Relaxed structures from a DFT study of one H2 molecule in amorphous InGaZnO4

They can include metastable forms, forms that only their symmetry keeps from distorting, and reference structures, such as a clean host or a free molecule. Many lattices were held, and may come from another functional. Learned potentials proposed many of the starting structures, and made any amorphous part.

A cell of the film with one added H2 (15 Ga, 2 H, 15 In, 60 O and 15 Zn atoms), relaxed in r2SCAN+rVV10:
107
Lattice="11.1948 -0.2622 -0.1347 -0.2633 10.8024 -0.077 -0.1299 -0.0784 10.6733" pbc="T T T"
O 5.074 0.651 0.085
O -0.108 10.017 0.117
O 10.186 1.855 0.168
O 7.838 10.209 0.184
O 7.162 2.792 0.314
O 3.876 3.108 0.292
O 3.739 6.385 0.334
O 9.48 7.634 0.28
Ga 0.112 7.454 0.624
Ga 3.195 8.156 0.643
Zn 8.38 1.291 0.726
Ga 5.511 6.131 0.746
Zn 6.301 9.076 0.739
Ga 9.438 9.42 0.727
Zn 2.695 4.772 0.799
Zn 8.277 6.289 0.854
Zn 0.436 1.032 0.985
In 10.511 3.924 1.037
In 3.44 1.148 1.353
O 1.62 8.056 1.557
O 4.606 8.841 1.604
O 6.719 7.317 1.69
O 5.599 4.661 1.787
O 8.591 4.734 1.926
O -0.13 6.145 1.953
Ga 7.173 3.53 2.075
O 9.572 9.997 2.483
O 8.454 1.902 2.579
O 0.919 1.226 2.847
O 2.494 4.796 2.763
O 3.002 10.52 2.775
O 10.979 3.321 2.966
Zn 10.221 1.302 3.216
O 3.353 2.379 3.201
In 1.546 6.728 3.267
O 6.124 2.77 3.431
Ga 1.56 3.127 3.43
Ga 4.314 9.166 3.414
Zn 9.835 5.374 3.531
Ga 6.919 7.078 3.521
Zn 1.209 10.254 3.505
In 4.568 4.223 3.57
O 8.793 7.205 3.59
Ga 9.735 8.786 3.862
O 3.211 7.794 4.123
O 0.362 8.628 4.113
O 6.166 5.623 4.359
O 5.266 -0.153 4.455
Ga 3.884 1.044 4.453
O 5.853 8.277 4.458
In 7.751 2.161 4.587
O 8.851 4.216 4.839
O 0.439 5.932 4.889
O 9.872 1.574 5.154
O 2.343 0.117 5.311
O 1.276 3.116 5.301
O 3.658 4.866 5.374
H 8.206 7.003 5.439
Zn 10.491 3.392 5.485
O 9.376 9.6 5.479
In 4.283 6.928 5.76
H 7.634 7.226 5.903
Zn 0.503 7.683 5.919
O 7.62 0.603 6.02
O 4.083 2.031 6.005
In 7.365 5.083 6.037
In 6.06 9.785 6.024
O 6.627 3.126 6.227
In 1.701 4.902 6.401
Ga 2.576 9.772 6.596
Ga 9.558 0.538 6.697
In 2.096 1.795 6.751
O 10.086 7.083 6.82
O 4.21 8.943 6.81
O 2.328 6.803 6.886
In 4.673 3.804 7.009
Ga 9.112 8.576 6.997
O 5.462 5.861 7.159
O 7.261 8.451 7.301
O 1.015 9.085 7.333
Ga 6.979 1.784 7.516
O -0.151 4.342 7.46
O 0.284 1.351 7.838
O 8.793 1.926 7.918
O 2.71 3.567 7.903
O 8.029 5.497 7.932
O 6.254 0.173 8.146
O 2.96 0.259 8.07
O 9.327 10.039 8.123
In 10.079 5.688 8.346
Zn 6.436 6.946 8.5
Zn 1.855 7.566 8.55
O 5.877 2.989 8.663
In 10.508 2.632 8.899
Zn 7.398 9.809 8.883
In 4.327 10.046 9.003
In 0.691 10.451 8.969
Zn 7.488 4.179 9.393
Zn 2.284 2.812 9.624
O 0.418 6.859 9.597
O 5.763 8.556 9.562
O 2.67 8.901 9.724
O 9.446 4.303 9.847
O 6.668 5.81 10.144
Ga 5.344 2.344 10.32
O 1.859 1.076 10.473
O 0.975 3.907 10.606

A cell of the film (15 Ga, 15 In, 60 O and 15 Zn atoms), relaxed in r2SCAN+rVV10:
105
Lattice="11.1948 -0.2622 -0.1347 -0.2633 10.8024 -0.077 -0.1299 -0.0784 10.6733" pbc="T T T"
O 1.12 3.979 -0.026
O 5.084 0.618 0.075
O -0.108 10.018 0.103
O 10.192 1.847 0.188
O 7.848 10.209 0.197
O 7.159 2.785 0.341
O 3.9 3.089 0.319
O 3.759 6.369 0.349
O 9.492 7.611 0.286
Ga 0.115 7.417 0.631
Zn 8.384 1.28 0.749
Ga 3.198 8.135 0.652
Zn 6.333 9.061 0.74
Ga 9.444 9.403 0.714
Zn 2.717 4.757 0.827
Ga 5.531 6.137 0.783
Zn 8.288 6.254 0.831
Zn 0.445 1.02 0.998
In 10.513 3.91 1.058
In 3.463 1.124 1.364
O 1.622 8.022 1.553
O 4.629 8.813 1.58
O 6.775 7.312 1.715
O 5.612 4.683 1.844
O 8.596 4.73 1.952
O -0.144 6.137 1.983
Ga 7.176 3.526 2.097
O 9.577 9.941 2.482
O 8.453 1.894 2.602
O 2.977 10.468 2.745
O 2.495 4.771 2.783
O 0.903 1.203 2.866
O 10.978 3.303 2.986
Zn 10.215 1.289 3.243
O 3.35 2.347 3.216
In 1.548 6.708 3.287
Ga 1.554 3.1 3.447
Ga 4.304 9.152 3.393
O 6.127 2.777 3.458
Zn 1.2 10.23 3.51
In 4.561 4.205 3.594
Zn 9.829 5.377 3.574
Ga 6.934 7.098 3.561
O 8.766 7.173 3.838
Ga 9.742 8.752 3.874
O 3.216 7.767 4.121
O 0.37 8.59 4.118
O 5.244 -0.155 4.437
O 6.164 5.67 4.434
O 5.821 8.303 4.394
Ga 3.876 1.036 4.483
In 7.763 2.191 4.617
O 8.853 4.217 4.871
O 0.449 5.894 4.906
O 9.872 1.566 5.181
O 2.339 0.097 5.317
O 1.284 3.083 5.321
O 3.663 4.839 5.383
Zn 10.495 3.378 5.507
O 9.421 9.609 5.471
In 4.31 6.905 5.759
Zn 0.489 7.65 5.935
O 7.607 0.592 5.998
O 4.088 2.007 6.039
In 6.057 9.76 5.984
In 7.398 5.167 6.052
O 6.668 3.163 6.259
In 1.715 4.872 6.413
Ga 2.57 9.732 6.589
Ga 9.542 0.477 6.697
In 2.088 1.765 6.781
O 10.039 7.013 6.768
O 4.209 8.918 6.804
O 2.338 6.773 6.888
Ga 9.006 8.477 6.877
In 4.692 3.783 7.019
O 7.181 8.245 7.049
O 5.433 5.821 7.197
O 1.018 9.042 7.346
Ga 6.983 1.761 7.503
O -0.144 4.306 7.485
O 0.27 1.277 7.871
O 8.791 1.859 7.941
O 2.716 3.536 7.921
O 8.029 5.498 7.959
O 6.263 0.131 8.114
O 2.968 0.22 8.071
O 9.195 9.917 8.067
In 10.089 5.671 8.346
Zn 6.447 6.915 8.484
Zn 1.877 7.525 8.553
O 5.892 2.948 8.674
In 10.496 2.591 8.907
Zn 7.404 9.771 8.86
In 4.356 10.014 8.985
In 0.768 10.411 8.998
Zn 7.482 4.153 9.401
O 5.863 8.558 9.525
O 0.425 6.838 9.598
Zn 2.289 2.813 9.653
O 2.702 8.871 9.719
O 9.446 4.285 9.855
O 6.663 5.789 10.159
Ga 5.354 2.313 10.326
O 1.877 1.067 10.494

A cell of the film with one added H2 (15 Ga, 2 H, 15 In, 60 O and 15 Zn atoms), relaxed in r2SCAN+rVV10:
107
Lattice="10.9036 -0.0112 -0.0265 -0.0124 10.6995 -0.1014 -0.0265 -0.0996 10.9544" pbc="T T T"
Ga 8.143 7.429 -0.082
O 8.105 5.568 -0.048
O 2.199 10.521 0.009
O 5.248 0.007 0.108
Ga 9.51 4.309 0.186
O 3.048 5.504 0.197
Ga 3.776 9.63 0.167
O 0.643 2.036 0.303
O 1.459 7.789 0.44
Ga 10.885 6.685 0.464
Zn 1.769 3.777 0.574
Zn 4.759 1.776 0.666
O 5.631 6.7 0.842
In 9.676 1.528 0.871
In 6.288 4.664 1.303
O 7.706 8.621 1.258
O 10.681 9.879 1.385
O 8.002 0.598 1.519
O 4.16 8.832 1.793
In 1.592 0.947 1.95
In 3.731 6.671 1.908
O 9.539 3.883 1.969
O 5.764 2.713 2.079
O 10.072 7.042 2.058
Zn 6.146 8.289 2.339
Zn 8.951 9.704 2.299
O 3.748 1.057 2.369
O 1.964 3.181 2.433
In 0.872 8.39 2.588
O 4.456 4.936 2.832
Zn 6.823 1.343 2.854
O 7.125 5.48 2.968
O 2.025 6.715 2.984
O 10.603 1.449 3.081
O 2.045 10.008 3.125
Zn 0.216 3.371 3.218
Ga 4.102 10.175 3.193
In 3.896 2.983 3.306
In 9.123 5.605 3.304
O 6.081 10.257 3.395
O 5.184 7.387 3.785
Ga 5.691 5.499 4.149
O 9.163 9.865 4.255
O 10.869 4.941 4.359
O 7.971 1.673 4.486
Zn 1.555 6.113 4.704
Ga 9.835 1.002 4.792
O 8.65 7.059 4.766
O 5.556 3.654 4.921
O 0.664 8.056 4.856
O 2.973 2.102 5.034
Zn 1.998 9.555 5.044
O 3.916 9.689 4.986
O 8.316 4.38 5.246
Ga 9.792 8.356 5.247
In 7.152 10.53 5.305
Ga 5.017 8.222 5.476
O 10.713 2.533 5.619
Ga 7.134 2.898 5.715
O 0.737 0.138 5.827
Ga 10.016 4.213 5.893
O 2.577 5.003 5.946
O 5.814 6.178 5.904
Ga 1.501 1.804 6.071
Zn 4.309 2.73 6.197
Zn 7.747 6.073 6.156
O 5.949 1.334 6.294
O 6.556 8.861 6.345
O 9.008 0.524 6.667
O 3.696 7.8 6.771
In 4.169 5.813 7.095
O 9.618 8.473 7.117
O 10.785 5.047 7.343
Zn 10.509 10.227 7.287
O 7.822 3.174 7.493
Ga 1.594 4.408 7.454
O 1.832 2.595 7.71
Zn 7.696 8.199 7.771
O 4.767 2.966 8.012
O 8.261 6.219 8.008
Ga 5.28 1.124 8.075
In 2.714 9.099 8.056
Zn 10.282 6.842 8.178
O 3.697 0.234 8.349
H 10.817 2.29 8.323
In 8.581 1.49 8.52
O 2.702 5.29 8.632
O 1.018 10.386 8.567
O 1.214 7.614 8.699
O 5.418 5.679 8.778
O 6.783 0.565 8.923
H 10.542 2.403 9.024
In 7.247 4.538 8.97
Zn 2.229 1.204 9.475
O 7.05 8.269 9.614
In 4.145 4.081 9.712
O 3.696 8.128 9.812
Ga 2.328 6.714 9.941
O 9.305 -0.011 10.006
Zn 5.416 7.202 9.962
O 8.78 2.82 10.22
O 9.835 7.574 10.165
In 0.239 9.442 10.317
O 6.03 3.579 10.468
O 3.199 2.492 10.649
In 7.213 10.215 10.599
O 0.242 4.926 10.76

A cell of the film with one added H2 (15 Ga, 2 H, 15 In, 60 O and 15 Zn atoms), relaxed in r2SCAN+rVV10:
107
Lattice="10.9036 -0.0112 -0.0265 -0.0124 10.6995 -0.1014 -0.0265 -0.0996 10.9544" pbc="T T T"
Ga 8.09 7.431 -0.046
O 2.193 10.52 -0.046
O 5.239 0.039 0.095
Ga 9.576 4.343 0.142
Ga 3.782 9.64 0.137
O 3.142 5.529 0.225
Ga 10.865 6.71 0.417
O 1.498 7.729 0.53
O 0.705 2.152 0.629
In 9.666 1.593 0.736
Zn 4.671 1.757 0.695
Zn 1.858 3.851 0.738
O 5.737 6.717 0.811
In 6.294 4.645 1.287
O 7.75 8.691 1.26
O 10.735 9.82 1.367
O 8.024 0.664 1.47
O 4.221 8.866 1.76
O 9.475 3.802 1.896
In 3.819 6.729 1.922
In 1.469 0.709 1.964
O 10.095 6.944 2.047
O 5.714 2.693 2.064
Zn 9.014 9.807 2.281
O 3.59 1.105 2.372
Zn 6.197 8.417 2.357
O 1.982 3.725 2.731
In 0.878 8.226 2.655
Zn 6.874 1.405 2.835
O 4.498 4.949 2.819
O 7.155 5.38 2.962
Zn 0.124 3.237 3.121
O 2.097 9.875 3.091
O 10.604 1.347 3.151
O 2.268 6.796 3.239
Ga 4.061 10.196 3.191
In 3.91 2.969 3.343
In 9.132 5.565 3.317
O 6.018 10.352 3.355
O 5.296 7.421 3.76
Ga 5.727 5.515 4.129
Zn 1.896 5.232 4.208
O 8.988 9.921 4.243
O 10.854 4.855 4.327
O 7.952 1.719 4.491
O 8.571 7.057 4.721
O 0.459 8.296 4.713
Ga 9.804 0.995 4.855
O 5.521 3.663 4.916
Zn 1.962 9.551 5.023
O 3.897 9.658 4.986
O 2.94 2 5.059
Ga 9.64 8.411 5.204
O 8.31 4.397 5.273
In 7.069 10.563 5.272
Ga 5.011 8.201 5.473
O 10.683 2.522 5.678
Ga 7.095 2.919 5.712
O 0.712 0.136 5.83
Ga 10.02 4.214 5.902
O 5.774 6.177 5.892
O 2.686 4.651 6
H 1.153 7.065 5.956
Ga 1.467 1.786 6.13
Zn 7.72 6.092 6.148
Zn 4.199 2.839 6.206
O 5.918 1.362 6.287
O 6.549 8.873 6.328
H 1.418 6.789 6.607
O 8.998 0.505 6.669
O 3.749 7.793 6.831
In 4.13 5.786 7.086
O 9.589 8.464 7.097
Zn 10.518 10.191 7.267
O 10.756 4.995 7.401
O 7.761 3.177 7.489
Ga 1.555 4.324 7.541
O 1.657 2.507 7.842
Zn 7.678 8.232 7.772
O 4.678 2.944 8.029
O 8.246 6.246 7.992
Ga 5.287 1.141 8.059
In 2.722 9.097 8.058
Zn 10.269 6.838 8.154
O 3.728 0.218 8.376
In 8.61 1.513 8.467
O 1.032 10.375 8.537
O 2.67 5.298 8.643
O 5.406 5.666 8.761
O 1.174 7.651 8.821
O 6.808 0.6 8.913
In 7.271 4.575 8.951
Zn 2.275 1.237 9.419
O 7.041 8.293 9.619
In 4.175 4.088 9.731
O 3.694 8.119 9.817
Zn 5.412 7.199 9.932
O 9.353 0.033 9.989
Ga 2.337 6.699 9.986
O 8.984 2.862 10.061
O 9.791 7.596 10.172
In 0.257 9.399 10.274
O 6.092 3.574 10.44
In 7.209 10.243 10.584
O 3.166 2.543 10.686
O 0.32 4.946 10.775
O 8.123 5.466 10.877

A cell of the film with one added H2 (15 Ga, 2 H, 15 In, 60 O and 15 Zn atoms), relaxed in r2SCAN+rVV10:
107
Lattice="10.9036 -0.0112 -0.0265 -0.0124 10.6995 -0.1014 -0.0265 -0.0996 10.9544" pbc="T T T"
O 2.205 10.489 0.002
Ga 9.594 4.475 0.085
Ga 8.5 7.505 0.06
O 5.233 10.681 0.081
O 3.077 5.544 0.25
Ga 3.772 9.586 0.185
O 1.474 7.791 0.385
O 0.688 2.011 0.482
In 9.61 1.658 0.636
Zn 4.687 1.717 0.71
Zn 1.852 3.638 0.659
O 5.642 6.61 0.946
Ga 0.7 6.257 1.088
In 6.5 4.643 1.19
O 7.78 8.688 1.315
O 7.957 0.769 1.44
O 10.636 9.864 1.363
O 9.415 3.841 1.83
O 9.98 6.869 1.79
O 4.2 8.796 1.815
In 1.464 0.737 1.969
In 3.763 6.683 1.961
O 5.622 2.827 2.065
Zn 6.212 8.289 2.344
Zn 8.898 9.976 2.307
O 3.61 1.063 2.396
O 1.907 3.507 2.639
O 1.732 6.513 2.642
In 0.634 8.406 2.631
Zn 6.798 1.471 2.836
O 7.037 5.329 3.006
O 10.579 1.339 3.135
Zn 0.024 3.231 3.127
O 2.066 9.847 3.078
Ga 4.095 10.161 3.202
In 9.066 5.586 3.275
In 3.868 2.926 3.373
O 3.991 5.079 3.352
O 6.036 10.376 3.364
O 5.258 7.414 3.797
Zn 1.971 5.12 4.107
O 10.869 4.887 4.234
Ga 5.621 5.479 4.196
O 9.031 9.943 4.258
O 7.954 1.733 4.464
O 8.556 7.106 4.631
O 0.483 8.228 4.71
Ga 9.808 1.021 4.871
O 5.539 3.622 4.897
H 2.785 6.96 4.955
H 2.046 7.13 4.998
Zn 1.947 9.599 5.023
O 3.888 9.631 4.984
O 2.938 2.006 5.107
O 8.35 4.421 5.221
Ga 9.653 8.414 5.211
In 7.092 10.577 5.288
Ga 5.069 8.221 5.516
O 10.711 2.567 5.629
Ga 7.115 2.929 5.695
Ga 10.065 4.274 5.848
O 0.698 0.146 5.855
O 5.786 6.147 5.936
O 2.709 4.671 6.037
Zn 7.737 6.129 6.086
Ga 1.457 1.798 6.168
Zn 4.17 2.956 6.216
O 5.939 1.366 6.289
O 6.632 8.857 6.331
O 9.007 0.554 6.673
O 3.864 7.839 6.904
O 9.597 8.49 7.068
In 4.149 5.83 7.169
O 10.829 5.102 7.302
Zn 10.497 10.214 7.325
O 7.768 3.211 7.449
Ga 1.577 4.346 7.548
O 1.602 2.527 7.873
O 8.272 6.239 7.916
Zn 7.728 8.207 7.855
Ga 5.258 1.196 8.038
O 4.691 3.009 8.025
In 2.772 9.141 8.076
Zn 10.336 6.889 8.159
O 3.694 0.286 8.365
In 8.549 1.548 8.467
O 1.341 7.621 8.583
O 1.009 10.376 8.595
O 2.707 5.254 8.684
O 5.423 5.703 8.849
O 6.745 0.647 8.944
In 7.294 4.628 8.899
Zn 2.193 1.217 9.462
O 7.145 8.251 9.717
In 4.212 4.104 9.78
O 3.777 8.11 9.84
Ga 2.357 6.747 9.907
O 9.897 7.687 9.938
O 9.287 0.091 9.971
O 9.013 2.982 9.992
Zn 5.533 7.212 10.067
In 0.27 9.321 10.299
O 6.161 3.548 10.399
In 7.2 10.219 10.566
O 3.221 2.501 10.665
O 0.422 4.837 10.825
O 8.122 5.55 10.852

A cell of the film with one added H2 (15 Ga, 2 H, 15 In, 60 O and 15 Zn atoms), relaxed in r2SCAN+rVV10:
107
Lattice="10.9036 -0.0112 -0.0265 -0.0124 10.6995 -0.1014 -0.0265 -0.0996 10.9544" pbc="T T T"
Zn 6.028 1.927 0.043
O 8.083 5.517 -0.045
O 2.227 0.064 0.179
Ga 9.987 3.638 0.152
O 3.152 5.643 0.171
Ga 3.816 9.84 0.214
O 5.486 10.685 0.28
O 1.355 7.747 0.413
H 3.794 2.376 0.482
Ga 10.742 6.623 0.505
O 10.518 1.958 0.665
Zn 1.947 4.132 0.708
O 5.646 6.771 0.844
H 4.381 2.215 1.031
In 6.482 4.749 1.23
O 7.802 8.465 1.179
O 10.783 9.796 1.387
O 8.059 0.3 1.573
O 6.849 2.686 1.729
In 1.073 0.927 1.838
O 3.864 8.853 1.79
In 3.802 6.662 1.932
O 9.603 4.055 2.037
O 10.142 7.131 2.154
Zn 6.269 0.56 2.308
In 8.807 2.081 2.295
O 1.926 2.994 2.29
Zn 9.073 9.467 2.275
Zn 6.394 7.899 2.463
In 1.096 8.379 2.528
O 4.58 4.694 2.591
O 4.521 1.041 2.923
O 2.02 6.54 2.922
O 7.071 5.801 2.965
O 2.009 10.244 3.128
In 3.799 2.89 3.296
Zn 0.369 3.489 3.308
In 9.134 5.693 3.317
Ga 4.003 10.031 3.26
O 10.582 1.597 3.427
O 6.104 9.659 3.447
O 4.891 7.191 3.802
Ga 5.614 5.39 4.101
O 9.215 9.837 4.248
O 7.989 1.618 4.412
O -0.006 4.953 4.474
Zn 1.576 6.165 4.742
O 5.482 3.57 4.811
O 8.702 7.077 4.808
O 0.754 8.086 4.797
Ga 9.8 0.938 5.05
O 2.753 2.186 5.05
O 3.798 9.607 5.044
O 8.284 4.372 5.091
Zn 1.881 9.725 5.054
Ga 9.88 8.364 5.235
In 7.125 10.449 5.162
Ga 4.972 8.165 5.455
Ga 7.089 2.85 5.58
O 5.813 6.09 5.85
Ga 9.921 4.259 5.942
O 0.607 0.183 5.95
O 10.488 2.531 5.962
O 2.59 5.019 5.968
Zn 4.216 2.693 6.128
Zn 7.714 6.044 6.099
O 5.919 1.256 6.235
Ga 1.332 1.883 6.172
O 6.517 8.828 6.298
O 8.851 0.415 6.7
O 3.781 7.785 6.872
In 4.207 5.788 7.109
O 9.662 8.441 7.083
O 7.664 3.181 7.333
O 10.767 5.145 7.324
Ga 1.559 4.482 7.487
Zn 10.383 10.186 7.526
Zn 7.712 8.181 7.672
O 1.719 2.668 7.776
O 4.676 2.988 7.927
O 8.261 6.238 7.931
Ga 5.34 1.2 8.022
In 2.779 9.15 8.043
Zn 10.287 6.869 8.19
In 8.612 1.587 8.434
O 3.834 0.248 8.473
O 2.66 5.418 8.632
O 1.112 10.453 8.568
O 1.21 7.753 8.713
O 5.439 5.698 8.798
In 7.385 4.572 8.948
O 6.736 0.974 9.25
Zn 2.248 1.289 9.311
O 9.313 10.423 9.421
O 7.018 8.261 9.511
O 8.938 3.211 9.649
In 4.086 4.13 9.642
O 3.682 8.29 9.88
Ga 2.32 6.835 9.954
Zn 5.349 7.257 9.951
O 9.811 7.507 10.127
In 0.261 9.418 10.283
O 2.725 2.771 10.417
O 5.957 3.642 10.378
In 7.494 10.075 10.531
Ga 8.054 7.216 10.732
O 0.32 4.885 10.887

A cell of the film with one added H2 (15 Ga, 2 H, 15 In, 60 O and 15 Zn atoms), relaxed in r2SCAN+rVV10:
107
Lattice="10.9036 -0.0112 -0.0265 -0.0124 10.6995 -0.1014 -0.0265 -0.0996 10.9544" pbc="T T T"
O 2.22 10.537 0.045
O 5.248 0.091 0.108
Ga 9.533 4.327 0.109
Ga 3.803 9.666 0.082
O 3.062 5.601 0.191
O 0.664 2.037 0.32
Ga 10.886 6.67 0.42
O 1.429 7.815 0.411
Zn 1.783 3.822 0.613
Zn 4.702 1.823 0.708
In 9.655 1.565 0.802
O 5.681 6.699 0.834
O 7.745 8.645 1.241
In 6.31 4.671 1.317
O 10.678 9.887 1.423
O 7.982 0.645 1.484
O 4.24 8.837 1.696
In 1.59 0.892 1.921
O 9.51 3.897 1.897
In 3.746 6.707 1.909
O 10.067 6.985 2.02
O 5.725 2.753 2.105
Zn 6.195 8.263 2.306
Zn 8.923 9.786 2.3
O 3.732 1.085 2.45
O 1.957 3.158 2.453
In 0.822 8.332 2.578
Zn 6.779 1.353 2.798
O 4.431 4.957 2.851
O 10.438 1.481 3.018
O 7.125 5.482 2.994
O 2.019 6.678 2.971
O 2.103 9.873 3.039
Zn 0.182 3.358 3.126
Ga 4.159 10.143 3.111
In 9.129 5.586 3.311
O 6.145 10.255 3.334
In 3.87 3.012 3.384
O 5.185 7.41 3.747
H 1.16 1.01 4.139
H 1.864 1.252 4.244
Ga 5.667 5.537 4.151
O 10.869 4.856 4.349
O 9.175 9.928 4.259
O 7.866 1.713 4.477
Ga 9.657 1.117 4.724
Zn 1.542 6.059 4.681
O 8.646 7.077 4.738
O 0.623 8.043 4.809
O 5.556 3.719 4.946
O 4.026 9.738 4.909
Zn 2.11 9.398 4.963
O 2.983 2.296 5.236
Ga 9.767 8.391 5.237
O 8.355 4.362 5.25
In 7.054 10.565 5.297
Ga 5.03 8.238 5.455
O 10.775 2.384 5.656
Ga 7.102 2.939 5.736
Ga 10.056 4.105 5.895
O 5.772 6.244 5.911
O 2.541 5.052 6.009
Zn 7.743 6.079 6.122
O 1.297 10.579 6.236
O 5.918 1.383 6.321
Ga 1.58 1.713 6.304
Zn 4.353 2.916 6.308
O 6.566 8.873 6.33
O 9.047 0.547 6.634
O 3.605 7.926 6.697
In 4.092 5.969 7.126
O 9.605 8.508 7.103
O 10.748 5.048 7.318
Zn 10.531 10.242 7.297
O 7.82 3.184 7.489
Ga 1.558 4.431 7.52
Zn 7.685 8.221 7.771
O 1.652 2.634 7.905
In 2.556 9.287 7.948
O 8.236 6.247 7.974
Ga 5.243 1.144 8.113
O 4.805 3.002 8.107
Zn 10.274 6.868 8.135
O 3.635 0.33 8.43
In 8.589 1.485 8.495
O 1.197 7.681 8.643
O 2.682 5.341 8.657
O 0.883 10.484 8.746
O 5.391 5.726 8.764
O 6.785 0.54 8.865
In 7.219 4.573 8.936
Zn 2.079 1.305 9.595
O 7.037 8.283 9.614
O 3.696 8.189 9.73
In 4.149 4.153 9.755
Ga 2.333 6.811 9.902
O 9.254 0.002 10.02
Zn 5.393 7.234 9.971
O 8.884 2.825 10.111
O 9.824 7.569 10.141
In 0.192 9.434 10.37
O 6.058 3.618 10.471
In 7.192 10.235 10.581
O 3.193 2.576 10.703
O 0.283 4.919 10.73
O 8.097 5.471 10.86
Ga 8.107 7.333 10.86

A cell of the film with one added H2 (15 Ga, 2 H, 15 In, 60 O and 15 Zn atoms), relaxed in r2SCAN+rVV10:
107
Lattice="10.9036 -0.0112 -0.0265 -0.0124 10.6995 -0.1014 -0.0265 -0.0996 10.9544" pbc="T T T"
O 8.122 5.503 -0.071
Ga 8.091 7.367 -0.076
O 2.187 10.452 0.009
O 5.232 10.638 -0.009
Ga 9.544 4.257 0.139
O 0.671 1.962 0.221
Ga 3.768 9.576 0.167
O 3.061 5.464 0.261
Ga 10.848 6.643 0.476
O 1.44 7.726 0.48
Zn 1.77 3.722 0.558
Zn 4.755 1.7 0.655
In 9.7 1.469 0.798
O 5.674 6.668 0.828
In 6.294 4.604 1.284
O 7.714 8.583 1.259
O 10.683 9.834 1.368
O 8.018 0.565 1.479
O 4.155 8.776 1.792
In 1.576 0.881 1.93
O 9.569 3.847 1.929
In 3.739 6.63 1.941
O 5.782 2.634 2.042
O 10.083 7.001 2.089
Zn 6.154 8.236 2.334
Zn 8.957 9.676 2.286
O 3.757 0.984 2.374
O 1.942 3.045 2.382
In 0.876 8.347 2.598
O 4.519 4.851 2.732
Zn 6.837 1.274 2.83
O 7.126 5.416 2.958
O 10.575 1.4 3.053
O 2.082 6.745 3.111
O 2.032 9.974 3.131
Zn 0.214 3.317 3.233
Ga 4.097 10.103 3.194
In 3.909 2.895 3.276
In 9.112 5.555 3.297
O 6.076 10.198 3.385
H 2.512 4.617 3.733
O 5.186 7.319 3.773
Ga 5.677 5.428 4.124
O 9.127 9.834 4.247
O 10.835 4.915 4.373
O 7.942 1.624 4.478
H 2.592 4.428 4.461
Ga 9.82 0.965 4.773
Zn 1.426 6.205 4.831
O 8.614 7.017 4.761
O 5.511 3.577 4.881
O 0.611 8.074 4.891
O 3.899 9.623 4.983
O 2.889 2.102 5.083
Zn 1.973 9.579 5.054
O 8.265 4.347 5.24
Ga 9.727 8.333 5.254
In 7.114 10.485 5.298
Ga 4.981 8.139 5.477
O 10.669 2.522 5.577
Ga 7.106 2.85 5.696
O 0.692 0.132 5.831
Ga 9.963 4.188 5.905
O 5.718 6.089 5.899
Zn 7.67 6.048 6.132
Ga 1.426 1.805 6.15
Zn 4.298 2.645 6.188
O 2.363 5.064 6.155
O 5.915 1.287 6.301
O 6.53 8.795 6.319
O 8.984 0.493 6.657
O 3.672 7.759 6.797
In 4.075 5.759 7.139
O 9.573 8.444 7.126
Zn 10.48 10.191 7.29
O 10.642 4.997 7.417
O 7.784 3.13 7.472
Ga 1.443 4.361 7.643
Zn 7.651 8.174 7.772
O 1.565 2.531 7.851
O 4.693 2.92 8.008
O 8.186 6.204 7.984
Ga 5.245 1.084 8.098
In 2.694 9.064 8.079
Zn 10.226 6.822 8.195
O 3.652 0.212 8.356
In 8.582 1.458 8.495
O 0.99 10.323 8.563
O 2.648 5.209 8.743
O 1.183 7.569 8.745
O 5.372 5.629 8.779
O 6.773 0.547 8.92
In 7.236 4.518 8.936
Zn 2.103 1.202 9.505
O 7.023 8.23 9.615
In 4.156 4.03 9.746
O 3.67 8.071 9.824
O 9.302 -0.068 9.966
Ga 2.305 6.657 9.993
Zn 5.389 7.157 9.955
O 8.887 2.771 10.124
O 9.795 7.521 10.178
In 0.233 9.363 10.303
O 6.069 3.526 10.435
In 7.212 10.17 10.58
O 3.213 2.438 10.663
O 0.27 4.904 10.746
